Relaxed structures: Fddd InOF(011) on Cmce P(010)

2 cells of InOF(011) on 6 of P(010), with [01-1] along [100]; the film is strained by −0.5% and −4.5% in the plane and +2.4% along its normal. The learned potential PET-MAD placed the film on the substrate, for up to three pairs of terminations. DFT then relaxed up to 6 Å on each side of the interface, with the rest of the substrate held and the rest of the film rigid, and the same atoms of each slab alone.

The interface (48 F, 48 In, 48 O and 120 P atoms), relaxed in r2SCAN+rVV10:
264
Lattice="6.5743 0 0 0 13.451 0 0 0 60.48" pbc="T T F"
P 3.279 0.436 7.635
P 6.566 0.436 7.635
P 1.636 1.893 7.642
P 4.923 1.893 7.642
P 3.279 4.92 7.635
P 6.566 4.92 7.635
P 1.636 6.376 7.642
P 4.923 6.376 7.642
P 3.279 9.404 7.635
P 6.566 9.404 7.635
P 1.636 10.86 7.642
P 4.923 10.86 7.642
P 1.636 2.674 9.732
P 4.923 2.674 9.732
P 3.278 4.137 9.727
P 6.565 4.137 9.727
P 1.636 7.158 9.732
P 4.923 7.158 9.732
P 3.278 8.621 9.727
P 6.565 8.621 9.727
P 1.636 11.642 9.732
P 4.923 11.642 9.732
P 3.278 13.105 9.727
P 6.565 13.105 9.727
P 1.644 0.387 12.947
P 4.931 0.387 12.947
P 0 1.855 12.947
P 3.287 1.855 12.947
P 1.644 4.871 12.947
P 4.931 4.871 12.947
P 0 6.339 12.947
P 3.287 6.339 12.947
P 1.644 9.354 12.947
P 4.931 9.354 12.947
P 0 10.822 12.947
P 3.287 10.822 12.947
P 0 2.629 15.058
P 3.287 2.629 15.058
P 1.644 4.097 15.058
P 4.931 4.097 15.058
P 0 7.112 15.058
P 3.287 7.112 15.058
P 1.644 8.58 15.058
P 4.931 8.58 15.058
P 0 11.596 15.058
P 3.287 11.596 15.058
P 1.644 13.064 15.058
P 4.931 13.064 15.058
P 0 0.387 18.277
P 3.287 0.387 18.277
P 1.644 1.855 18.277
P 4.931 1.855 18.277
P 0 4.871 18.277
P 3.287 4.871 18.277
P 1.644 6.339 18.277
P 4.931 6.339 18.277
P 0 9.354 18.277
P 3.287 9.354 18.277
P 1.644 10.822 18.277
P 4.931 10.822 18.277
P 1.644 2.629 20.388
P 4.931 2.629 20.388
P 0 4.097 20.388
P 3.287 4.097 20.388
P 1.644 7.112 20.388
P 4.931 7.112 20.388
P 0 8.58 20.388
P 3.287 8.58 20.388
P 1.644 11.596 20.388
P 4.931 11.596 20.388
P 0 13.064 20.388
P 3.287 13.064 20.388
P 1.644 0.387 23.607
P 4.931 0.387 23.607
P 0 1.855 23.607
P 3.287 1.855 23.607
P 1.644 4.871 23.607
P 4.931 4.871 23.607
P 0 6.339 23.607
P 3.287 6.339 23.607
P 1.644 9.354 23.607
P 4.931 9.354 23.607
P 0 10.822 23.607
P 3.287 10.822 23.607
P 0 2.629 25.718
P 3.287 2.629 25.718
P 1.644 4.097 25.718
P 4.931 4.097 25.718
P 0 7.112 25.718
P 3.287 7.112 25.718
P 1.644 8.58 25.718
P 4.931 8.58 25.718
P 0 11.596 25.718
P 3.287 11.596 25.718
P 1.644 13.064 25.718
P 4.931 13.064 25.718
P 0.008 0.281 28.818
P 1.659 1.753 28.834
P 3.293 0.272 28.902
P 4.929 1.75 28.879
P 3.291 4.787 28.922
P 1.648 10.703 28.921
P 4.945 10.71 28.913
P 0.005 4.786 28.98
P 1.647 6.258 28.964
P 4.936 6.256 28.973
P 0.004 9.223 28.956
P 3.3 9.249 28.992
P 0.019 13.035 30.941
P 1.668 2.463 30.966
P 4.915 2.474 31.011
P 3.281 3.966 31.013
P 1.638 11.521 31.01
P 4.975 11.537 31.003
P 3.301 12.967 31.031
P 0.007 3.91 31.064
P 1.653 7.015 31.086
P 4.938 6.994 31.101
P 3.3 8.479 31.122
P 6.572 8.485 31.09
F 0.439 5.742 33.523
F 0.456 12.424 33.525
O 0.971 2.181 33.995
O 0.983 8.905 34.005
O 4.347 3.808 34.099
O 4.354 10.56 34.116
F 4.799 0.91 34.337
F 4.834 7.679 34.343
In 6.459 3.887 34.486
In 6.458 10.591 34.518
In 3.021 2.293 34.602
In 3.036 9.028 34.564
In 0.299 0.515 35.107
In 0.32 7.228 35.104
F 1.917 4.332 35.213
In 3.725 5.51 35.17
F 1.924 11.059 35.216
In 3.724 12.25 35.176
O 2.462 0.409 35.442
O 2.486 7.132 35.417
O 5.784 5.503 35.729
O 5.793 12.236 35.733
F 6.141 2.711 36.309
F 6.144 9.454 36.339
F 3.188 2.637 36.703
F 3.183 9.348 36.695
O 0.493 7.189 37.344
O 0.489 0.468 37.355
O 3.615 5.463 37.354
O 3.619 12.188 37.357
In 2.569 7.228 37.746
In 2.561 0.493 37.766
In 5.764 5.571 37.849
In 5.768 12.295 37.853
F 1.028 4.441 38.056
F 1.034 11.176 38.075
F 4.578 1.079 38.168
F 4.586 7.8 38.168
In 6.41 2.186 38.444
In 3.039 3.841 38.524
In 6.414 8.904 38.451
In 3.042 10.557 38.517
O 5.163 3.803 38.91
O 5.163 10.522 38.911
O 1.935 2.105 38.96
O 1.936 8.822 38.959
F 2.519 6.328 39.832
F 5.822 6.328 39.783
F 2.519 13.053 39.832
F 5.822 13.053 39.783
O 6.405 2.087 40.7
O 3.099 3.789 40.677
O 6.405 8.812 40.7
O 3.099 10.514 40.677
In 1.938 2.098 41.125
In 5.204 3.747 41.141
In 1.938 8.823 41.125
In 5.204 10.473 41.141
F 3.878 1.286 41.466
F 0.54 4.647 41.471
F 3.878 8.011 41.466
F 0.54 11.373 41.471
In 5.788 0.386 41.795
In 2.481 5.459 41.812
In 5.788 7.111 41.795
In 2.481 12.185 41.812
O 4.59 5.45 42.238
O 4.59 12.175 42.238
O 1.32 0.425 42.257
O 1.32 7.151 42.257
F 1.895 2.965 43.104
F 1.895 9.69 43.104
F 5.166 2.965 43.153
F 5.166 9.691 43.153
O 5.746 0.426 43.998
O 2.478 5.45 44.021
O 5.746 7.151 43.998
O 2.478 12.175 44.021
In 4.585 5.461 44.446
In 4.585 12.186 44.446
In 1.277 0.384 44.462
In 1.277 7.11 44.462
F 3.187 1.284 44.792
F 6.525 4.649 44.787
F 3.187 8.01 44.792
F 6.525 11.374 44.787
In 5.128 2.097 45.133
In 1.861 3.748 45.116
In 5.128 8.822 45.133
In 1.861 10.474 45.116
O 0.663 2.087 45.559
O 3.967 3.788 45.578
O 0.663 8.813 45.559
O 3.967 10.514 45.578
F 4.543 6.328 46.425
F 4.543 13.053 46.425
F 1.24 6.328 46.474
F 1.24 13.053 46.474
O 5.125 2.087 47.342
O 1.819 3.789 47.318
O 5.125 8.812 47.342
O 1.819 10.514 47.318
In 3.967 3.802 47.738
In 3.967 10.528 47.738
In 0.644 2.138 47.82
In 0.644 8.864 47.82
F 2.495 1.088 48.074
F 2.495 7.814 48.074
F 5.939 4.512 48.174
F 5.939 11.238 48.174
In 1.235 5.542 48.413
In 1.235 12.267 48.413
In 4.494 0.443 48.493
In 4.494 7.169 48.493
O 6.564 0.453 48.949
O 3.377 5.44 48.899
O 6.564 7.179 48.949
O 3.377 12.166 48.899
F 3.826 2.626 49.56
F 3.826 9.351 49.56
F 0.869 2.769 49.898
F 0.869 9.495 49.898
O 1.221 5.47 50.553
O 1.221 12.196 50.553
O 4.548 0.367 50.827
O 4.548 7.093 50.827
F 5.103 4.318 51.061
In 3.283 5.482 51.091
F 5.103 11.043 51.061
In 3.283 12.208 51.091
In 0.122 0.418 51.248
In 0.122 7.144 51.248
In 3.996 2.272 51.641
In 3.996 8.998 51.641
In 0.571 3.823 51.77
In 0.571 10.549 51.77
F 2.212 0.904 51.916
F 2.212 7.63 51.916
O 2.681 3.781 52.177
O 2.681 10.507 52.177
O 6.03 2.136 52.271
O 6.03 8.861 52.271
F 0.029 5.625 52.838
F 0.029 12.351 52.838

The strained slab of Fddd InOF(011) alone (48 F, 48 In and 48 O atoms), relaxed in r2SCAN+rVV10:
144
Lattice="6.5743 0 0 0 13.451 0 0 0 33.6" pbc="T T F"
F 0.423 5.646 7.114
F 0.422 12.371 7.114
O 0.982 2.162 7.661
O 0.982 8.887 7.661
O 4.334 3.799 7.766
O 4.334 10.524 7.765
F 4.808 0.922 8.014
F 4.807 7.648 8.015
In 6.447 3.847 8.166
In 6.447 10.573 8.165
In 3.018 2.292 8.286
In 3.018 9.018 8.286
In 0.316 0.452 8.699
In 0.316 7.178 8.7
In 3.727 5.499 8.839
In 3.727 12.225 8.839
F 1.911 4.322 8.892
F 1.911 11.049 8.892
O 2.465 0.385 9.083
O 2.465 7.11 9.083
O 5.791 5.494 9.38
O 5.791 12.219 9.38
F 6.128 2.755 10.013
F 6.129 9.481 10.013
F 3.178 2.612 10.38
F 3.178 9.337 10.381
O 0.476 0.47 10.991
O 3.618 5.456 11.016
O 0.477 7.196 10.991
O 3.618 12.181 11.016
In 2.544 0.481 11.428
In 2.544 7.206 11.428
In 5.768 5.569 11.509
In 5.767 12.295 11.509
F 1.039 4.468 11.747
F 1.039 11.194 11.747
F 4.567 1.068 11.844
F 4.567 7.793 11.844
In 6.4 2.173 12.109
In 6.4 8.899 12.109
In 3.038 3.832 12.194
In 3.038 10.557 12.193
O 1.922 2.096 12.627
O 5.161 3.801 12.579
O 1.923 8.821 12.627
O 5.161 10.526 12.579
F 2.514 6.32 13.5
F 5.817 6.319 13.451
F 2.514 13.045 13.5
F 5.817 13.045 13.451
O 3.094 3.78 14.344
O 3.094 10.506 14.344
O 6.4 2.079 14.368
O 6.4 8.804 14.368
In 1.933 2.09 14.792
In 5.199 3.739 14.809
In 1.933 8.815 14.792
In 5.199 10.464 14.809
F 3.873 1.278 15.134
F 0.534 4.639 15.138
F 3.873 8.003 15.134
F 0.534 11.364 15.138
In 5.783 0.377 15.462
In 2.476 5.451 15.48
In 5.783 7.103 15.462
In 2.476 12.177 15.48
O 1.315 0.417 15.925
O 4.585 5.442 15.905
O 1.315 7.143 15.925
O 4.585 12.167 15.905
F 1.89 2.957 16.771
F 5.161 2.957 16.82
F 1.89 9.682 16.771
F 5.161 9.682 16.82
O 5.741 0.418 17.665
O 2.473 5.441 17.688
O 5.741 7.143 17.665
O 2.473 12.167 17.688
In 1.272 0.376 18.129
In 4.58 5.452 18.113
In 1.272 7.102 18.129
In 4.58 12.178 18.113
F 3.182 1.276 18.459
F 6.52 4.64 18.454
F 3.182 8.002 18.459
F 6.52 11.366 18.454
In 5.123 2.088 18.801
In 1.856 3.74 18.783
In 5.123 8.814 18.801
In 1.856 10.466 18.783
O 0.658 2.079 19.226
O 3.962 3.78 19.246
O 0.658 8.804 19.226
O 3.962 10.505 19.246
F 1.234 6.32 20.141
F 4.538 6.319 20.092
F 1.234 13.045 20.141
F 4.538 13.045 20.092
O 5.12 2.079 21.009
O 1.814 3.78 20.986
O 5.12 8.804 21.009
O 1.814 10.506 20.986
In 3.962 3.794 21.405
In 3.962 10.52 21.405
In 0.639 2.13 21.487
In 0.639 8.855 21.487
F 2.49 1.08 21.741
F 2.49 7.806 21.741
F 5.934 4.504 21.841
F 5.934 11.229 21.841
In 1.23 5.534 22.08
In 1.23 12.259 22.08
In 4.489 0.435 22.16
In 4.489 7.161 22.16
O 6.559 0.445 22.617
O 3.372 5.432 22.567
O 6.559 7.17 22.617
O 3.372 12.158 22.567
F 3.821 2.617 23.227
F 3.821 9.343 23.227
F 0.864 2.761 23.565
F 0.864 9.487 23.565
O 1.216 5.462 24.221
O 1.216 12.188 24.221
O 4.543 0.359 24.494
O 4.543 7.085 24.494
F 5.098 4.309 24.728
F 5.098 11.035 24.728
In 3.277 5.474 24.758
In 3.277 12.199 24.758
In 0.117 0.41 24.916
In 0.117 7.136 24.916
In 3.991 2.264 25.309
In 3.991 8.99 25.309
In 0.566 3.815 25.437
In 0.566 10.541 25.437
F 2.207 0.896 25.583
F 2.207 7.622 25.583
O 2.676 3.773 25.844
O 2.676 10.499 25.844
O 6.024 2.128 25.938
O 6.024 8.853 25.938
F 0.024 5.617 26.505
F 0.024 12.342 26.505
